Relaxed surfaces of Ni7Pt5 (P2)

Miller indices refer to the conventional cell with roughly a = 4.6 Å, b = 7.9 Å, c = 4.6 Å, beta = 110.2°. A slab's termination, or an adsorbate's site, needn't be the most stable one. Unless it was free, the lattice is the bulk crystal's, which may come from another functional.

A (13-1) slab (28 Ni and 20 Pt atoms, net moment 29 μB), relaxed in RPBE with the first 24 atoms held:
48
Lattice="5.2946 0 0 -2.4994 13.9135 0 0 0 20.9404" pbc="T T F"
Pt 1.436 2.359 5.947
Pt 1.506 11.543 5.875
Pt -2.411 13.903 5.898
Ni 2.702 0.029 6.009
Ni 4.048 2.344 6.018
Ni 0.101 4.688 6.042
Pt 2.76 4.7 5.952
Ni -1.216 6.955 6.004
Pt 1.402 7.025 6.01
Ni 0.139 9.285 5.989
Ni 2.761 9.286 6.015
Ni -1.16 11.599 5.997
Pt -1.2 8.455 8.045
Ni 1.398 3.882 8.136
Ni 0.099 6.193 8.125
Ni 2.746 6.2 8.135
Ni 1.447 8.522 8.14
Pt 0.148 10.808 8.094
Ni 2.795 10.821 8.112
Ni -1.151 13.157 8.135
Pt 1.496 13.165 8.146
Pt 0.049 1.59 8.175
Ni 2.697 1.58 8.161
Pt 4.045 3.935 8.211
Pt 1.392 5.368 10.217
Ni 4 0.797 10.291
Ni 0.05 3.114 10.304
Ni 2.691 3.106 10.288
Ni 4.046 5.432 10.3
Ni 0.105 7.718 10.268
Pt 2.745 7.714 10.272
Ni 1.463 10.049 10.291
Pt -1.192 10.059 10.322
Ni 2.81 12.387 10.312
Pt 1.359 0.84 10.386
Pt 0.156 12.401 10.352
Ni 2.682 0.01 12.45
Pt 3.972 2.271 12.412
Ni 1.355 2.364 12.424
Ni 2.695 4.617 12.392
Ni -1.238 6.937 12.418
Ni 0.14 9.283 12.438
Ni -2.498 13.906 12.405
Pt 0.016 4.617 12.475
Pt 1.374 6.964 12.519
Ni -1.172 11.633 12.463
Pt 1.502 11.641 12.537
Pt 2.792 9.29 12.564

A (13-1) slab with H added as an adsorbate (1 H, 28 Ni and 20 Pt atoms, net moment 28.8 μB), relaxed in RPBE with the first 24 atoms held:
49
Lattice="5.2946 0 0 -2.4994 13.9135 0 0 0 20.9404" pbc="T T F"
Pt 1.372 6.963 5.912
Pt 2.785 9.291 5.869
Pt 1.491 11.643 5.886
Ni 2.673 0.011 5.976
Pt 3.97 2.271 6.006
Ni 1.353 2.36 6.002
Pt 0.016 4.615 5.951
Ni 2.693 4.615 6.032
Ni -1.242 6.937 6.009
Ni 0.13 9.283 5.988
Ni -1.18 11.634 5.966
Ni 2.793 13.908 6.012
Pt 1.348 0.838 8.045
Ni 3.996 0.786 8.119
Ni 0.049 3.104 8.12
Ni 2.697 3.096 8.131
Ni 4.045 5.426 8.116
Ni 0.099 7.725 8.144
Pt -1.2 10.068 8.109
Ni 1.447 10.061 8.12
Pt 0.148 12.407 8.081
Ni 2.795 12.397 8.095
Pt 1.398 5.359 8.211
Pt 2.746 7.712 8.162
Pt 4.035 3.925 10.222
Pt 0.048 1.584 10.26
Ni 2.696 1.577 10.253
Ni 1.398 3.869 10.285
Ni 0.073 6.184 10.285
Ni 2.732 6.188 10.288
Ni 1.425 8.51 10.274
Pt 0.139 10.809 10.335
Ni 2.783 10.822 10.293
Ni -1.154 13.16 10.263
Pt 1.501 13.152 10.293
Pt -1.216 8.459 10.39
Ni 2.695 0.041 12.411
Ni 4.045 2.349 12.412
Ni 0.091 4.681 12.382
Ni -1.235 6.95 12.421
Pt 1.38 6.998 12.399
Ni 0.122 9.27 12.443
Ni 2.747 9.268 12.415
Ni -1.171 11.625 12.407
Pt 0.084 0.006 12.527
Pt 1.434 2.36 12.481
Pt 2.752 4.695 12.477
Pt 1.501 11.581 12.587
H 1.416 10.072 13.438

A (13-1) slab with H added as an adsorbate (1 H, 28 Ni and 20 Pt atoms, net moment 28.5 μB), relaxed in RPBE with the first 24 atoms held:
49
Lattice="5.2946 0 0 -2.4994 13.9135 0 0 0 20.9404" pbc="T T F"
Pt 1.436 2.359 5.947
Pt 1.506 11.543 5.875
Pt -2.411 13.903 5.898
Ni 2.702 0.029 6.009
Ni 4.048 2.344 6.018
Ni 0.101 4.688 6.042
Pt 2.76 4.7 5.952
Ni -1.216 6.955 6.004
Pt 1.402 7.025 6.01
Ni 0.139 9.285 5.989
Ni 2.761 9.286 6.015
Ni -1.16 11.599 5.997
Pt -1.2 8.455 8.045
Ni 1.398 3.882 8.136
Ni 0.099 6.193 8.125
Ni 2.746 6.2 8.135
Ni 1.447 8.522 8.14
Pt 0.148 10.808 8.094
Ni 2.795 10.821 8.112
Ni -1.151 13.157 8.135
Pt 1.496 13.165 8.146
Pt 0.049 1.59 8.175
Ni 2.697 1.58 8.161
Pt 4.045 3.935 8.211
Pt 1.393 5.369 10.214
Ni 4.005 0.788 10.302
Ni 0.048 3.114 10.302
Ni 2.693 3.106 10.287
Ni 4.047 5.436 10.297
Ni 0.108 7.722 10.267
Pt 2.747 7.719 10.272
Pt -1.19 10.07 10.331
Ni 1.466 10.051 10.285
Pt 0.159 12.406 10.344
Ni 2.809 12.393 10.306
Pt 1.361 0.841 10.381
Pt 3.976 2.268 12.406
Ni 1.358 2.38 12.415
Ni 2.696 4.618 12.388
Ni -1.237 6.937 12.416
Ni 0.144 9.279 12.438
Ni 2.794 13.907 12.442
Ni 2.676 0.007 12.479
Pt 0.015 4.62 12.472
Pt 1.377 6.96 12.519
Ni -1.178 11.642 12.482
Pt 1.496 11.612 12.518
Pt 2.798 9.28 12.566
H -1.167 13.163 13.252

A (13-1) slab with H added as an adsorbate (1 H, 28 Ni and 20 Pt atoms, net moment 28.7 μB), relaxed in RPBE with the first 24 atoms held:
49
Lattice="5.2946 0 0 -2.4994 13.9135 0 0 0 20.9404" pbc="T T F"
Pt 1.436 2.359 5.947
Pt 1.506 11.543 5.875
Pt -2.411 13.903 5.898
Ni 2.702 0.029 6.009
Ni 4.048 2.344 6.018
Ni 0.101 4.688 6.042
Pt 2.76 4.7 5.952
Ni -1.216 6.955 6.004
Pt 1.402 7.025 6.01
Ni 0.139 9.285 5.989
Ni 2.761 9.286 6.015
Ni -1.16 11.599 5.997
Pt -1.2 8.455 8.045
Ni 1.398 3.882 8.136
Ni 0.099 6.193 8.125
Ni 2.746 6.2 8.135
Ni 1.447 8.522 8.14
Pt 0.148 10.808 8.094
Ni 2.795 10.821 8.112
Ni -1.151 13.157 8.135
Pt 1.496 13.165 8.146
Pt 0.049 1.59 8.175
Ni 2.697 1.58 8.161
Pt 4.045 3.935 8.211
Pt 1.394 5.366 10.215
Ni 3.997 0.809 10.299
Ni 0.039 3.105 10.316
Ni 2.693 3.103 10.294
Ni 4.048 5.433 10.295
Ni 0.107 7.721 10.265
Pt 2.747 7.717 10.269
Pt -1.19 10.064 10.323
Ni 1.465 10.053 10.29
Ni 2.811 12.39 10.308
Pt 1.354 0.841 10.376
Pt 0.158 12.411 10.353
Ni 2.704 4.643 12.387
Ni -1.236 6.941 12.415
Ni 0.14 9.28 12.437
Ni 2.797 13.883 12.397
Ni 1.337 2.347 12.451
Pt 4.001 2.29 12.473
Pt 0.029 4.624 12.465
Pt 1.377 6.969 12.517
Ni -1.174 11.632 12.46
Pt 1.499 11.63 12.53
Ni 0.161 13.908 12.463
Pt 2.797 9.289 12.565
H 2.677 1.524 13.344

A (13-1) slab with CO added as an adsorbate (1 C, 28 Ni, 1 O and 20 Pt atoms, net moment 27.6 μB), relaxed in RPBE with the first 24 atoms held:
50
Lattice="5.2946 0 0 -2.4994 13.9135 0 0 0 20.9404" pbc="T T F"
Pt 1.436 2.359 5.947
Pt 1.506 11.543 5.875
Pt -2.411 13.903 5.898
Ni 2.702 0.029 6.009
Ni 4.048 2.344 6.018
Ni 0.101 4.688 6.042
Pt 2.76 4.7 5.952
Ni -1.216 6.955 6.004
Pt 1.402 7.025 6.01
Ni 0.139 9.285 5.989
Ni 2.761 9.286 6.015
Ni -1.16 11.599 5.997
Pt -1.2 8.455 8.045
Ni 1.398 3.882 8.136
Ni 0.099 6.193 8.125
Ni 2.746 6.2 8.135
Ni 1.447 8.522 8.14
Pt 0.148 10.808 8.094
Ni 2.795 10.821 8.112
Ni -1.151 13.157 8.135
Pt 1.496 13.165 8.146
Pt 0.049 1.59 8.175
Ni 2.697 1.58 8.161
Pt 4.045 3.935 8.211
Pt 1.395 5.369 10.213
Ni 4.007 0.788 10.306
Ni 0.05 3.112 10.301
Ni 2.697 3.103 10.288
Ni 4.049 5.438 10.296
Ni 0.109 7.726 10.268
Pt 2.749 7.721 10.271
Pt -1.189 10.079 10.337
Ni 1.468 10.054 10.281
Pt 0.16 12.413 10.344
Ni 2.81 12.402 10.308
Pt 1.363 0.839 10.381
Pt 3.98 2.258 12.406
Ni 1.363 2.391 12.41
Ni 2.698 4.616 12.388
Ni -1.232 6.935 12.414
Ni 0.152 9.273 12.436
Pt 0.015 4.619 12.47
Pt 1.382 6.955 12.518
Pt 1.498 11.594 12.504
Ni -1.173 11.67 12.534
Ni -2.472 13.904 12.494
Ni 0.152 13.91 12.526
Pt 2.81 9.274 12.566
C -1.192 13.177 13.787
O -1.182 13.224 14.977

A (13-1) slab with CO added as an adsorbate (1 C, 28 Ni, 1 O and 20 Pt atoms, net moment 27.9 μB), relaxed in RPBE with the first 24 atoms held:
50
Lattice="5.2946 0 0 -2.4994 13.9135 0 0 0 20.9404" pbc="T T F"
Pt 1.436 2.359 5.947
Pt 1.506 11.543 5.875
Pt -2.411 13.903 5.898
Ni 2.702 0.029 6.009
Ni 4.048 2.344 6.018
Ni 0.101 4.688 6.042
Pt 2.76 4.7 5.952
Ni -1.216 6.955 6.004
Pt 1.402 7.025 6.01
Ni 0.139 9.285 5.989
Ni 2.761 9.286 6.015
Ni -1.16 11.599 5.997
Pt -1.2 8.455 8.045
Ni 1.398 3.882 8.136
Ni 0.099 6.193 8.125
Ni 2.746 6.2 8.135
Ni 1.447 8.522 8.14
Pt 0.148 10.808 8.094
Ni 2.795 10.821 8.112
Ni -1.151 13.157 8.135
Pt 1.496 13.165 8.146
Pt 0.049 1.59 8.175
Ni 2.697 1.58 8.161
Pt 4.045 3.935 8.211
Pt 1.396 5.37 10.212
Ni 4.008 0.789 10.299
Ni 0.056 3.115 10.298
Ni 2.696 3.103 10.287
Ni 4.049 5.437 10.295
Ni 0.106 7.728 10.268
Pt 2.746 7.72 10.266
Pt -1.192 10.073 10.332
Ni 1.466 10.061 10.294
Ni 2.81 12.39 10.301
Pt 1.359 0.83 10.378
Pt 0.169 12.397 10.367
Ni 2.696 0.058 12.43
Pt 3.991 2.284 12.405
Ni 1.368 2.372 12.416
Ni 2.698 4.618 12.389
Ni -1.245 6.93 12.414
Ni 0.144 9.302 12.441
Pt 0.022 4.625 12.469
Pt 1.367 6.961 12.515
Ni -1.186 11.655 12.521
Ni -2.469 13.912 12.472
Pt 2.792 9.255 12.553
Pt 1.476 11.635 12.63
C 2.935 12.526 13.858
O -2.258 12.612 15.043

A (13-1) slab with CO added as an adsorbate (1 C, 28 Ni, 1 O and 20 Pt atoms, net moment 28.1 μB), relaxed in RPBE with the first 24 atoms held:
50
Lattice="5.2946 0 0 -2.4994 13.9135 0 0 0 20.9404" pbc="T T F"
Pt 1.372 6.963 5.912
Pt 2.785 9.291 5.869
Pt 1.491 11.643 5.886
Ni 2.673 0.011 5.976
Pt 3.97 2.271 6.006
Ni 1.353 2.36 6.002
Pt 0.016 4.615 5.951
Ni 2.693 4.615 6.032
Ni -1.242 6.937 6.009
Ni 0.13 9.283 5.988
Ni -1.18 11.634 5.966
Ni 2.793 13.908 6.012
Pt 1.348 0.838 8.045
Ni 3.996 0.786 8.119
Ni 0.049 3.104 8.12
Ni 2.697 3.096 8.131
Ni 4.045 5.426 8.116
Ni 0.099 7.725 8.144
Pt -1.2 10.068 8.109
Ni 1.447 10.061 8.12
Pt 0.148 12.407 8.081
Ni 2.795 12.397 8.095
Pt 1.398 5.359 8.211
Pt 2.746 7.712 8.162
Pt 4.046 3.928 10.221
Pt 0.056 1.586 10.258
Ni 2.703 1.575 10.254
Ni 1.408 3.87 10.285
Ni 0.09 6.19 10.291
Ni 2.743 6.188 10.285
Ni 1.439 8.529 10.283
Ni 2.777 10.825 10.283
Ni -1.152 13.153 10.273
Pt 1.504 13.156 10.287
Pt -1.209 8.459 10.376
Pt 0.131 10.819 10.352
Ni 2.707 0.012 12.417
Ni 4.064 2.353 12.414
Ni 0.114 4.689 12.382
Ni -1.202 6.944 12.414
Pt 1.421 7.015 12.402
Ni 0.15 9.242 12.414
Pt 0.1 0.022 12.518
Pt 1.455 2.359 12.478
Pt 2.771 4.694 12.476
Ni 2.789 9.285 12.474
Ni -1.171 11.565 12.511
Pt 1.492 11.56 12.619
C 2.938 10.681 13.852
O 3.073 10.597 15.033
